Relaxed structures from a DFT study of the reaction O-H* + Hf(NEtMe)4 → O-Hf(NEtMe)3* + HNEtMe (first ligand exchange) on hydroxylated wurtzite ZnO(10-10), with 3.0 terminal OH, 3.0 bridging OH and 3.0 H2O per nm²

They can include metastable forms and reference structures, such as a clean host or a free molecule. Learned potentials proposed many of the starting structures, and made any amorphous part.

A slab (C12H64HfN4O80Zn64), relaxed in r2SCAN+rVV10 with the first 88 atoms held:
225
Lattice="12.9027 0 0 0 10.3924 0 0 0 35" pbc="T T F"
H 1.854 4.167 6.003
H 8.318 4.17 6.008
H 1.847 9.373 6
H 8.319 9.37 6.009
H 6.069 4.037 6.57
H 12.515 4.037 6.569
H 6.075 9.238 6.571
H 12.516 9.236 6.568
O 1.286 4.004 6.761
O 5.088 4.026 6.765
O 7.744 4.007 6.762
O 11.533 4.026 6.764
O 1.282 9.206 6.76
O 5.092 9.226 6.764
O 7.748 9.205 6.763
O 11.533 9.224 6.76
H 4.942 3.122 7.176
H 11.389 3.121 7.174
H 4.946 8.321 7.171
H 11.388 8.32 7.169
H 1.544 2.453 7.562
H 7.999 2.456 7.565
H 1.546 7.647 7.561
H 8.002 7.651 7.565
O 4.84 1.925 8.349
O 11.291 1.925 8.347
Zn 1.596 5.087 8.326
Zn 8.048 5.091 8.327
O 4.842 7.121 8.347
O 11.292 7.121 8.347
Zn 1.596 10.286 8.326
Zn 8.048 10.287 8.33
Zn 4.858 0.016 8.388
Zn 11.308 0.016 8.384
O 1.598 1.9 8.387
O 8.049 1.902 8.39
Zn 4.858 5.212 8.388
Zn 11.308 5.212 8.388
O 1.599 7.095 8.386
O 8.051 7.097 8.39
Zn 3.285 2.573 9.286
Zn 6.37 2.577 9.334
Zn 9.738 2.574 9.288
Zn 12.822 2.575 9.333
O 3.223 4.545 9.29
O 9.675 4.546 9.292
Zn 3.287 7.769 9.285
Zn 6.372 7.772 9.333
Zn 9.739 7.77 9.288
Zn 12.823 7.772 9.332
O 3.223 9.742 9.289
O 9.676 9.742 9.292
O 0.008 4.541 9.365
O 6.46 4.542 9.366
O 0.007 9.737 9.365
O 6.46 9.737 9.367
O 3.217 1.942 11.145
O 9.669 1.943 11.146
O 3.217 7.139 11.144
O 9.669 7.139 11.147
O 0 1.941 11.18
O 6.451 1.942 11.182
Zn 0.002 5.164 11.217
Zn 3.221 5.161 11.169
Zn 6.453 5.164 11.218
Zn 9.673 5.161 11.171
O 0 7.138 11.18
O 6.451 7.138 11.181
Zn 0.001 10.359 11.217
Zn 3.221 10.357 11.169
Zn 6.452 10.36 11.218
Zn 9.673 10.357 11.171
Zn 1.617 2.58 12.08
Zn 4.825 2.576 12.082
Zn 8.068 2.58 12.08
Zn 11.278 2.576 12.082
O 1.624 4.546 12.136
O 4.824 4.545 12.131
O 8.075 4.546 12.136
O 11.277 4.545 12.132
Zn 1.617 7.776 12.079
Zn 4.826 7.771 12.081
Zn 8.068 7.777 12.08
Zn 11.279 7.772 12.082
O 1.624 9.742 12.136
O 4.824 9.74 12.131
O 8.075 9.743 12.136
O 11.276 9.74 12.132
O 8.052 7.156 13.948
O 1.598 1.964 13.955
O 4.842 1.962 13.958
O 8.047 1.966 13.955
O 11.294 1.962 13.958
Zn 1.606 5.189 13.989
Zn 4.843 5.183 13.984
Zn 8.059 5.186 13.992
Zn 11.29 5.181 13.986
O 1.595 7.158 13.953
O 4.844 7.156 13.954
O 11.298 7.153 13.954
Zn 1.604 10.387 13.987
Zn 4.842 10.382 13.981
Zn 8.062 10.39 13.987
Zn 11.295 10.382 13.982
Zn 3.218 2.584 14.879
Zn 6.448 2.583 14.921
Zn 9.668 2.584 14.882
Zn 12.9 2.581 14.921
O 0.002 4.559 14.932
O 3.221 4.556 14.903
O 6.45 4.56 14.934
O 9.672 4.555 14.906
Zn 3.218 7.78 14.863
Zn 6.456 7.778 14.906
Zn 9.672 7.781 14.87
Zn 12.895 7.773 14.92
O 0.002 9.75 14.928
O 3.221 9.752 14.898
O 6.454 9.756 14.921
O 9.676 9.754 14.896
Zn 3.299 0.01 16.735
O 3.219 1.973 16.734
O 9.657 1.958 16.728
Zn 3.298 5.177 16.749
O 3.216 7.147 16.713
O 9.669 7.156 16.71
Zn 9.758 10.387 16.743
Zn 6.394 0.008 16.775
O 6.44 1.978 16.803
O 12.896 1.961 16.797
Zn 6.388 5.179 16.8
Zn 9.746 5.19 16.757
Zn 12.823 5.182 16.793
O 6.453 7.155 16.78
O 12.895 7.157 16.803
Zn 12.828 10.382 16.786
Zn 4.827 7.828 17.638
Zn 11.261 2.629 17.706
Zn 4.818 2.651 17.73
O 1.614 4.496 17.69
O 8.07 4.516 17.697
O 11.279 4.536 17.739
Zn 1.621 7.72 17.727
Zn 11.255 7.822 17.716
O 1.624 9.714 17.678
O 4.835 9.732 17.705
O 8.073 9.71 17.666
O 11.284 9.732 17.735
Zn 1.619 2.49 17.771
Zn 8.072 2.519 17.777
O 4.826 4.571 17.766
Zn 8.082 7.7 17.761
H 1.671 5.027 18.522
H 8.118 5.105 18.512
H 1.675 10.269 18.507
H 8.121 10.266 18.49
H 4.741 0.49 18.847
H 11.18 0.535 18.913
H 11.155 5.75 18.948
H 4.733 5.795 18.971
O 1.924 1.383 19.321
O 4.608 1.383 19.297
O 8.373 1.409 19.323
O 11.034 1.438 19.326
O 2.014 6.62 19.275
O 8.357 6.578 19.287
O 10.976 6.653 19.336
H 3.462 6.683 19.398
O 4.525 6.705 19.353
H 3.634 1.397 19.513
H 10.052 1.447 19.522
H 9.975 6.645 19.485
H 6.104 3.694 19.886
H 7.762 6.81 20.044
H 1.345 1.527 20.075
H 7.791 1.561 20.073
H 3.485 3.693 20.085
H 1.645 6.878 20.125
H 3.703 8.943 20.055
H 5.867 8.922 20.057
H 7.591 9.233 20.277
H 2.064 9.079 20.696
C 6.672 8.927 20.797
C 6.105 3.971 20.956
C 3.128 9.02 20.982
H 6.971 4.621 21.115
C 3.718 3.795 21.163
N 4.88 4.633 21.35
N 6.847 7.617 21.419
H 3.383 9.991 21.429
H 3.934 2.773 21.514
H 6.272 3.044 21.531
H 6.445 9.724 21.525
H 2.262 5.346 21.574
H 1.62 3.708 21.683
H 8.851 8.132 21.724
Hf 5.027 6.631 21.805
C 2.496 4.327 21.89
H 8.806 5.68 21.923
N 3.38 7.897 21.866
C 8.028 7.663 22.286
H 1.385 7.621 22.494
C 8.488 6.298 22.765
C 2.381 7.835 22.929
H 2.662 4.338 22.969
H 7.844 8.32 23.151
H 1.87 9.941 23.203
H 7.692 5.78 23.304
H 9.34 6.406 23.439
H 2.624 6.99 23.577
N 5.234 6.339 23.812
C 2.261 9.099 23.777
H 5.222 4.276 23.901
H 5.544 8.412 23.983
H 3.234 9.387 24.181
C 5.279 5.118 24.596
C 5.476 7.522 24.618
H 1.579 8.927 24.612
H 6.251 5.044 25.115
H 3.186 5.07 25.168
H 6.422 7.441 25.176
H 4.679 7.715 25.348
C 4.169 4.991 25.637
H 4.23 4.023 26.139
H 4.239 5.763 26.405

A slab (C9H55HfN3O80Zn64), relaxed in r2SCAN+rVV10 with the first 88 atoms held:
212
Lattice="12.9027 0 0 0 10.3924 0 0 0 35" pbc="T T F"
H 1.854 4.167 6.003
H 8.318 4.17 6.008
H 1.847 9.373 6
H 8.319 9.37 6.008
H 6.069 4.037 6.57
H 12.515 4.037 6.569
H 6.075 9.238 6.571
H 12.517 9.236 6.568
O 1.286 4.003 6.761
O 5.088 4.026 6.765
O 7.744 4.007 6.762
O 11.533 4.026 6.764
O 1.282 9.206 6.76
O 5.092 9.226 6.764
O 7.747 9.205 6.763
O 11.533 9.224 6.76
H 4.942 3.122 7.176
H 11.389 3.121 7.174
H 4.946 8.321 7.171
H 11.388 8.32 7.169
H 1.544 2.453 7.562
H 7.999 2.456 7.565
H 1.546 7.647 7.561
H 8.002 7.651 7.565
O 4.84 1.925 8.349
O 11.291 1.925 8.347
Zn 1.596 5.087 8.326
Zn 8.048 5.091 8.327
O 4.841 7.121 8.347
O 11.292 7.121 8.347
Zn 1.595 10.286 8.326
Zn 8.048 10.287 8.33
Zn 4.858 0.016 8.387
Zn 11.307 0.016 8.384
O 1.598 1.899 8.387
O 8.049 1.902 8.39
Zn 4.857 5.212 8.388
Zn 11.308 5.212 8.388
O 1.599 7.095 8.386
O 8.051 7.097 8.39
Zn 3.285 2.573 9.286
Zn 6.37 2.577 9.334
Zn 9.738 2.574 9.288
Zn 12.822 2.575 9.333
O 3.223 4.545 9.29
O 9.675 4.546 9.292
Zn 3.287 7.769 9.285
Zn 6.372 7.772 9.333
Zn 9.739 7.77 9.288
Zn 12.823 7.772 9.332
O 3.223 9.742 9.289
O 9.676 9.742 9.292
O 0.008 4.541 9.365
O 6.46 4.542 9.366
O 0.007 9.737 9.365
O 6.46 9.737 9.367
O 3.217 1.942 11.145
O 9.669 1.943 11.146
O 3.217 7.139 11.144
O 9.669 7.139 11.147
O 0 1.941 11.18
O 6.451 1.942 11.181
Zn 0.002 5.164 11.217
Zn 3.221 5.161 11.169
Zn 6.453 5.164 11.218
Zn 9.673 5.161 11.171
O 0 7.138 11.18
O 6.451 7.138 11.181
Zn 0.001 10.359 11.217
Zn 3.221 10.357 11.169
Zn 6.452 10.36 11.218
Zn 9.673 10.357 11.171
Zn 1.617 2.58 12.08
Zn 4.825 2.575 12.082
Zn 8.068 2.58 12.08
Zn 11.278 2.576 12.082
O 1.624 4.546 12.136
O 4.824 4.545 12.131
O 8.075 4.546 12.136
O 11.277 4.545 12.131
Zn 1.617 7.776 12.079
Zn 4.826 7.771 12.081
Zn 8.068 7.777 12.08
Zn 11.279 7.772 12.082
O 1.623 9.742 12.136
O 4.824 9.74 12.131
O 8.075 9.743 12.136
O 11.276 9.74 12.132
O 1.595 7.158 13.948
O 1.597 1.964 13.952
O 4.844 1.964 13.958
O 8.048 1.963 13.953
O 11.291 1.958 13.957
Zn 1.61 5.191 13.987
Zn 4.844 5.179 13.989
Zn 8.056 5.189 13.992
Zn 11.288 5.182 13.984
O 4.85 7.152 13.953
O 8.051 7.157 13.951
O 11.291 7.154 13.957
Zn 1.605 10.388 13.987
Zn 4.848 10.383 13.983
Zn 8.06 10.387 13.99
Zn 11.288 10.378 13.985
Zn 3.217 2.588 14.874
Zn 6.451 2.585 14.922
Zn 9.665 2.58 14.881
Zn 12.898 2.577 14.914
O 0.003 4.555 14.923
O 3.218 4.559 14.907
O 6.455 4.562 14.941
O 9.671 4.553 14.906
Zn 3.223 7.783 14.854
Zn 6.453 7.773 14.924
Zn 9.665 7.777 14.881
Zn 12.898 7.776 14.908
O 0 9.753 14.927
O 3.222 9.753 14.889
O 6.456 9.752 14.926
O 9.671 9.751 14.908
O 3.204 1.96 16.72
O 9.656 1.954 16.729
O 3.207 7.157 16.697
O 9.666 7.152 16.728
Zn 3.302 10.39 16.731
O 6.452 1.957 16.794
O 12.894 1.964 16.793
Zn 3.309 5.199 16.754
Zn 6.376 5.198 16.809
Zn 9.743 5.188 16.752
Zn 12.828 5.183 16.774
O 0 7.153 16.787
O 6.458 7.168 16.799
Zn 6.393 10.376 16.787
Zn 9.745 10.381 16.757
Zn 12.828 10.383 16.785
Zn 4.816 2.622 17.695
Zn 11.26 2.622 17.702
O 1.616 4.508 17.705
O 4.824 4.522 17.723
O 8.069 4.513 17.707
O 11.286 4.531 17.726
Zn 1.642 7.716 17.699
Zn 4.812 7.837 17.721
Zn 11.269 7.826 17.697
O 1.621 9.719 17.677
O 4.829 9.746 17.715
O 8.072 9.702 17.707
O 11.284 9.733 17.736
Zn 1.62 2.483 17.761
Zn 8.068 2.504 17.772
Zn 8.076 7.692 17.786
H 8.136 5.055 18.536
H 1.672 10.267 18.507
H 8.118 10.254 18.532
H 1.644 4.992 18.552
H 4.733 0.52 18.889
H 11.18 0.535 18.919
H 11.215 5.706 18.871
H 4.625 5.781 18.898
O 1.918 1.405 19.332
O 4.599 1.427 19.307
O 8.384 1.427 19.338
O 11.035 1.44 19.327
O 8.466 6.619 19.34
O 11.097 6.609 19.304
O 4.507 6.697 19.257
O 1.74 6.816 19.437
H 3.628 1.438 19.532
H 10.051 1.453 19.524
H 10.112 6.633 19.511
H 0.918 6.926 19.936
H 1.322 1.544 20.074
H 7.815 1.588 20.096
H 7.953 6.805 20.132
H 6.178 7.923 20.159
H 12.371 8.372 20.587
H 6.073 9.634 20.579
H 6.219 5.361 20.84
H 1.786 9.359 20.84
Hf 3.312 6.922 20.985
C 5.995 8.613 20.982
H 2.487 3.385 21.125
H 12.339 10.065 21.096
C 12.635 9.056 21.398
H 4.848 3.381 21.47
H 1.543 4.836 21.529
N 4.704 8.339 21.584
N 3.636 5.064 21.727
H 6.812 8.498 21.717
C 1.225 9.006 21.72
H 3.545 0.466 21.825
C 2.431 4.253 21.801
C 6.099 5.081 21.89
H 5.275 0.697 22.049
C 4.813 4.297 22.083
N 1.746 7.705 22.107
H 6.962 4.482 22.187
H 12.031 8.781 22.265
C 4.379 0.273 22.503
H 6.09 5.997 22.485
H 1.437 9.743 22.515
H 2.258 3.869 22.818
C 4.516 9.168 22.775
H 4.739 3.956 23.129
H 3.627 8.822 23.304
H 4.193 0.811 23.437
H 0.182 7.047 23.402
C 1.259 7.262 23.396
H 5.37 9.013 23.457
H 1.777 6.35 23.7
H 1.439 8.02 24.176

A slab (C9H55HfN3O80Zn64), relaxed in r2SCAN+rVV10 with the first 88 atoms held:
212
Lattice="12.9027 0 0 0 10.3924 0 0 0 35" pbc="T T F"
H 1.854 4.167 6.003
H 8.318 4.17 6.008
H 1.847 9.373 6
H 8.319 9.37 6.008
H 6.069 4.037 6.57
H 12.515 4.037 6.569
H 6.075 9.238 6.571
H 12.517 9.236 6.568
O 1.286 4.003 6.761
O 5.088 4.026 6.765
O 7.744 4.007 6.762
O 11.533 4.026 6.764
O 1.282 9.206 6.76
O 5.092 9.226 6.764
O 7.747 9.205 6.763
O 11.533 9.224 6.76
H 4.942 3.122 7.176
H 11.389 3.121 7.174
H 4.946 8.321 7.171
H 11.388 8.32 7.169
H 1.544 2.453 7.562
H 7.999 2.456 7.565
H 1.546 7.647 7.561
H 8.002 7.651 7.565
O 4.84 1.925 8.349
O 11.291 1.925 8.347
Zn 1.596 5.087 8.326
Zn 8.048 5.091 8.327
O 4.841 7.121 8.347
O 11.292 7.121 8.347
Zn 1.595 10.286 8.326
Zn 8.048 10.287 8.33
Zn 4.858 0.016 8.387
Zn 11.307 0.016 8.384
O 1.598 1.899 8.387
O 8.049 1.902 8.39
Zn 4.857 5.212 8.388
Zn 11.308 5.212 8.388
O 1.599 7.095 8.386
O 8.051 7.097 8.39
Zn 3.285 2.573 9.286
Zn 6.37 2.577 9.334
Zn 9.738 2.574 9.288
Zn 12.822 2.575 9.333
O 3.223 4.545 9.29
O 9.675 4.546 9.292
Zn 3.287 7.769 9.285
Zn 6.372 7.772 9.333
Zn 9.739 7.77 9.288
Zn 12.823 7.772 9.332
O 3.223 9.742 9.289
O 9.676 9.742 9.292
O 0.008 4.541 9.365
O 6.46 4.542 9.366
O 0.007 9.737 9.365
O 6.46 9.737 9.367
O 3.217 1.942 11.145
O 9.669 1.943 11.146
O 3.217 7.139 11.144
O 9.669 7.139 11.147
O 0 1.941 11.18
O 6.451 1.942 11.181
Zn 0.002 5.164 11.217
Zn 3.221 5.161 11.169
Zn 6.453 5.164 11.218
Zn 9.673 5.161 11.171
O 0 7.138 11.18
O 6.451 7.138 11.181
Zn 0.001 10.359 11.217
Zn 3.221 10.357 11.169
Zn 6.452 10.36 11.218
Zn 9.673 10.357 11.171
Zn 1.617 2.58 12.08
Zn 4.825 2.575 12.082
Zn 8.068 2.58 12.08
Zn 11.278 2.576 12.082
O 1.624 4.546 12.136
O 4.824 4.545 12.131
O 8.075 4.546 12.136
O 11.277 4.545 12.131
Zn 1.617 7.776 12.079
Zn 4.826 7.771 12.081
Zn 8.068 7.777 12.08
Zn 11.279 7.772 12.082
O 1.623 9.742 12.136
O 4.824 9.74 12.131
O 8.075 9.743 12.136
O 11.276 9.74 12.132
O 1.597 7.158 13.945
O 1.6 1.964 13.952
O 4.849 1.961 13.957
O 8.048 1.963 13.954
O 11.288 1.96 13.957
Zn 1.612 5.19 13.987
Zn 4.849 5.179 13.987
Zn 8.055 5.191 13.993
Zn 11.281 5.185 13.981
O 4.853 7.152 13.956
O 8.041 7.16 13.957
O 11.283 7.157 13.954
Zn 1.609 10.389 13.986
Zn 4.85 10.381 13.983
Zn 8.057 10.386 13.991
Zn 11.287 10.38 13.984
Zn 3.222 2.584 14.875
Zn 6.451 2.583 14.927
Zn 9.665 2.583 14.882
Zn 12.899 2.576 14.909
O 3.223 4.555 14.898
O 6.457 4.562 14.947
O 9.669 4.557 14.911
O 12.901 4.553 14.907
Zn 3.224 7.781 14.855
Zn 6.445 7.767 14.946
Zn 9.659 7.781 14.879
Zn 12.896 7.782 14.893
O 6.456 9.747 14.931
O 0.001 9.758 14.924
O 3.224 9.751 14.89
O 9.671 9.754 14.91
O 3.214 1.949 16.717
O 9.663 1.965 16.733
Zn 3.316 5.194 16.744
O 3.201 7.153 16.696
O 9.66 7.157 16.728
Zn 3.311 10.381 16.734
Zn 9.749 -0.001 16.757
O 6.455 1.95 16.797
O 12.894 1.967 16.788
Zn 6.377 5.195 16.815
Zn 9.747 5.193 16.758
Zn 12.821 5.188 16.752
O 6.436 7.167 16.833
O 12.893 7.158 16.765
Zn 6.39 10.368 16.792
Zn 12.833 10.389 16.783
Zn 4.819 2.612 17.709
Zn 11.269 2.634 17.706
O 1.613 4.501 17.654
O 4.826 4.514 17.723
O 8.073 4.517 17.714
O 11.291 4.546 17.733
Zn 1.633 7.713 17.691
Zn 11.27 7.839 17.678
O 1.625 9.716 17.681
O 4.832 9.721 17.724
O 8.076 9.71 17.707
O 11.288 9.745 17.736
Zn 1.625 2.488 17.751
Zn 8.069 2.505 17.772
Zn 8.073 7.698 17.786
Zn 4.778 7.813 17.773
H 1.614 5.02 18.486
H 8.142 5.051 18.545
H 1.682 10.259 18.511
H 8.125 10.264 18.53
H 4.728 0.488 18.868
H 11.194 0.551 18.93
H 11.243 5.735 18.88
H 4.612 5.754 18.918
O 1.936 1.441 19.33
O 4.606 1.392 19.301
O 8.393 1.434 19.341
O 11.045 1.456 19.335
O 4.37 6.644 19.282
O 11.136 6.642 19.306
O 8.499 6.653 19.348
O 1.609 6.684 19.359
H 3.633 1.422 19.52
H 10.061 1.466 19.528
H 10.155 6.671 19.522
H 0.74 6.727 19.783
H 1.36 1.6 20.084
H 7.823 1.598 20.097
H 7.993 6.818 20.148
H 1.037 9.255 20.407
H 0.524 4.695 20.456
H 6.162 4.383 20.809
H 6.152 6.137 20.77
Hf 3.112 6.599 20.972
H 5.061 9.827 21.341
H 3.56 2.775 21.435
C 5.914 5.28 21.4
C 0.434 4.864 21.537
C 1.072 9.309 21.499
H 2.846 0.119 21.568
H 5.501 8.131 21.611
N 3.427 8.509 21.614
H 12.344 5.322 21.69
H 12.579 2.855 21.791
N 4.522 5.327 21.81
H 0.415 10.123 21.811
H 5.254 2.588 21.87
H 0.663 8.377 21.896
C 4.794 8.915 21.896
N 1.478 5.782 21.954
C 2.491 9.556 21.984
H 1.421 3.013 22.094
C 0.45 3.497 22.221
C 4.274 2.872 22.257
H 6.588 5.29 22.271
C 4.25 4.295 22.805
H 4.003 2.151 23.033
H 4.949 9.12 22.966
H 2.484 9.69 23.08
H 3.269 4.481 23.242
H 0.253 3.575 23.292
C 1.331 6.19 23.34
H 0.339 6.633 23.527
H 4.984 4.375 23.623
H 2.081 6.946 23.599
H 1.456 5.365 24.055

A slab (C9H55HfN3O80Zn64), relaxed in r2SCAN+rVV10 with the first 88 atoms held:
212
Lattice="12.9027 0 0 0 10.3924 0 0 0 35" pbc="T T F"
H 1.854 4.167 6.003
H 8.318 4.17 6.008
H 1.847 9.373 6
H 8.319 9.37 6.009
H 6.069 4.037 6.57
H 12.515 4.037 6.569
H 6.075 9.238 6.571
H 12.516 9.236 6.568
O 1.286 4.004 6.761
O 5.088 4.026 6.765
O 7.744 4.007 6.762
O 11.533 4.026 6.764
O 1.282 9.206 6.76
O 5.092 9.226 6.764
O 7.748 9.205 6.763
O 11.533 9.224 6.76
H 4.942 3.122 7.176
H 11.389 3.121 7.174
H 4.946 8.321 7.171
H 11.388 8.32 7.169
H 1.544 2.453 7.562
H 7.999 2.456 7.565
H 1.546 7.647 7.561
H 8.002 7.651 7.565
O 4.84 1.925 8.349
O 11.291 1.925 8.347
Zn 1.596 5.087 8.326
Zn 8.048 5.091 8.327
O 4.842 7.121 8.347
O 11.292 7.121 8.347
Zn 1.596 10.286 8.326
Zn 8.048 10.287 8.33
Zn 4.858 0.016 8.388
Zn 11.308 0.016 8.384
O 1.598 1.9 8.387
O 8.049 1.902 8.39
Zn 4.858 5.212 8.388
Zn 11.308 5.212 8.388
O 1.599 7.095 8.386
O 8.051 7.097 8.39
Zn 3.285 2.573 9.286
Zn 6.37 2.577 9.334
Zn 9.738 2.574 9.288
Zn 12.822 2.575 9.333
O 3.223 4.545 9.29
O 9.675 4.546 9.292
Zn 3.287 7.769 9.285
Zn 6.372 7.772 9.333
Zn 9.739 7.77 9.288
Zn 12.823 7.772 9.332
O 3.223 9.742 9.289
O 9.676 9.742 9.292
O 0.008 4.541 9.365
O 6.46 4.542 9.366
O 0.007 9.737 9.365
O 6.46 9.737 9.367
O 3.217 1.942 11.145
O 9.669 1.943 11.146
O 3.217 7.139 11.144
O 9.669 7.139 11.147
O 0 1.941 11.18
O 6.451 1.942 11.182
Zn 0.002 5.164 11.217
Zn 3.221 5.161 11.169
Zn 6.453 5.164 11.218
Zn 9.673 5.161 11.171
O 0 7.138 11.18
O 6.451 7.138 11.181
Zn 0.001 10.359 11.217
Zn 3.221 10.357 11.169
Zn 6.452 10.36 11.218
Zn 9.673 10.357 11.171
Zn 1.617 2.58 12.08
Zn 4.825 2.576 12.082
Zn 8.068 2.58 12.08
Zn 11.278 2.576 12.082
O 1.624 4.546 12.136
O 4.824 4.545 12.131
O 8.075 4.546 12.136
O 11.277 4.545 12.132
Zn 1.617 7.776 12.079
Zn 4.826 7.771 12.081
Zn 8.068 7.777 12.08
Zn 11.279 7.772 12.082
O 1.624 9.742 12.136
O 4.824 9.74 12.131
O 8.075 9.743 12.136
O 11.276 9.74 12.132
O 1.596 1.964 13.952
O 4.841 1.962 13.957
O 8.05 1.963 13.951
O 11.293 1.958 13.958
Zn 1.61 5.193 13.987
Zn 4.843 5.18 13.987
Zn 8.056 5.189 13.99
Zn 11.288 5.184 13.983
O 1.596 7.161 13.952
O 4.846 7.153 13.953
O 8.053 7.157 13.95
O 11.295 7.156 13.959
Zn 1.605 10.387 13.987
Zn 4.843 10.382 13.983
Zn 8.061 10.386 13.988
Zn 11.291 10.378 13.986
Zn 3.216 2.589 14.873
Zn 6.451 2.583 14.916
Zn 9.667 2.58 14.878
Zn 12.899 2.578 14.916
O 0.002 4.556 14.923
O 3.218 4.561 14.908
O 6.454 4.559 14.934
O 9.672 4.553 14.903
Zn 3.223 7.781 14.865
Zn 6.452 7.774 14.915
Zn 9.667 7.778 14.88
Zn 12.9 7.777 14.917
O 0.002 9.754 14.933
O 3.219 9.752 14.894
O 6.455 9.752 14.921
O 9.672 9.751 14.906
O 3.202 1.96 16.719
O 9.657 1.954 16.726
Zn 9.741 5.188 16.749
O 3.215 7.159 16.714
O 9.666 7.153 16.727
Zn 3.3 10.39 16.736
O 6.452 1.954 16.786
O 12.896 1.966 16.797
Zn 3.313 5.201 16.755
Zn 6.378 5.196 16.799
Zn 12.822 5.189 16.772
O 0.004 7.159 16.802
O 6.457 7.164 16.787
Zn 6.391 10.374 16.782
Zn 9.744 10.381 16.754
Zn 12.829 10.384 16.792
Zn 4.818 2.624 17.685
Zn 11.259 2.625 17.7
O 1.613 4.519 17.696
O 4.828 4.525 17.724
O 8.068 4.511 17.698
O 11.283 4.534 17.725
Zn 1.645 7.716 17.719
Zn 4.824 7.828 17.728
Zn 11.265 7.827 17.706
O 1.621 9.723 17.695
O 4.829 9.739 17.714
O 8.07 9.701 17.701
O 11.281 9.734 17.737
Zn 1.621 2.493 17.762
Zn 8.067 2.504 17.765
Zn 8.072 7.692 17.775
H 1.64 5.024 18.533
H 8.127 5.063 18.524
H 1.672 10.268 18.524
H 8.115 10.255 18.526
H 4.738 0.515 18.87
H 11.174 0.54 18.918
H 11.189 5.709 18.88
H 4.715 5.782 18.919
O 1.94 1.442 19.344
O 4.611 1.424 19.29
O 8.376 1.422 19.331
O 11.026 1.445 19.325
O 8.422 6.609 19.331
O 11.063 6.61 19.309
O 4.612 6.692 19.297
O 1.83 6.787 19.435
H 3.639 1.444 19.517
H 10.042 1.456 19.519
H 10.081 6.632 19.515
H 1.043 6.904 19.988
H 1.368 1.602 20.1
H 7.804 1.581 20.087
H 7.866 6.777 20.097
H 6.174 8.129 20.177
H 2.838 4.409 20.329
H 12.537 8.471 20.318
H 6.03 9.839 20.585
H 1.898 9.442 20.826
H 12.425 10.129 20.915
H 4.161 3.455 20.999
Hf 3.402 7.001 21.002
C 5.965 8.82 20.993
C 12.71 9.11 21.189
C 3.328 4.12 21.27
N 4.666 8.528 21.58
C 1.265 9.063 21.644
H 6.769 8.722 21.743
H 3.464 0.651 21.78
H 2.6 3.527 21.844
H 5.189 0.9 22.025
N 3.784 5.289 22.006
H 12.031 8.777 21.975
N 1.766 7.76 22.05
C 4.29 0.469 22.469
H 1.396 9.786 22.47
C 4.439 9.369 22.754
H 5.304 4.237 22.991
C 4.464 4.91 23.227
H 0.098 7.134 23.225
C 1.182 7.3 23.292
H 3.541 9.014 23.263
H 4.087 1.008 23.398
H 5.681 6.686 23.409
H 5.275 9.229 23.461
H 1.639 6.354 23.589
H 3.779 4.321 23.86
C 4.972 6.108 24.005
H 1.344 8.025 24.108
H 4.149 6.773 24.278
H 5.467 5.786 24.922
